Relaxed structures from a DFT study of the gas-phase ligand exchange TaBr5 + BH3 → TaHBr4 + BH2Br

They can include metastable forms and fragments. Learned potentials proposed many of the starting structures.

An intermediate (1 B, 5 Br, 3 H and 1 Ta atoms, singlet), relaxed in ωB97X-D3(BJ):
10
pbc="F F F"
Ta -0.308 0.221 -1.016
Br -0.001 2.525 -0.244
Br -0.547 -2.215 -1.108
Br -2.701 0.518 -1.119
Br 2 -0.243 0.083
Br 0.563 0.525 -3.235
B 0.49 -0.339 1.544
H 0.43 -1.471 1.913
H 0.659 0.578 2.288
H -0.586 -0.099 0.896
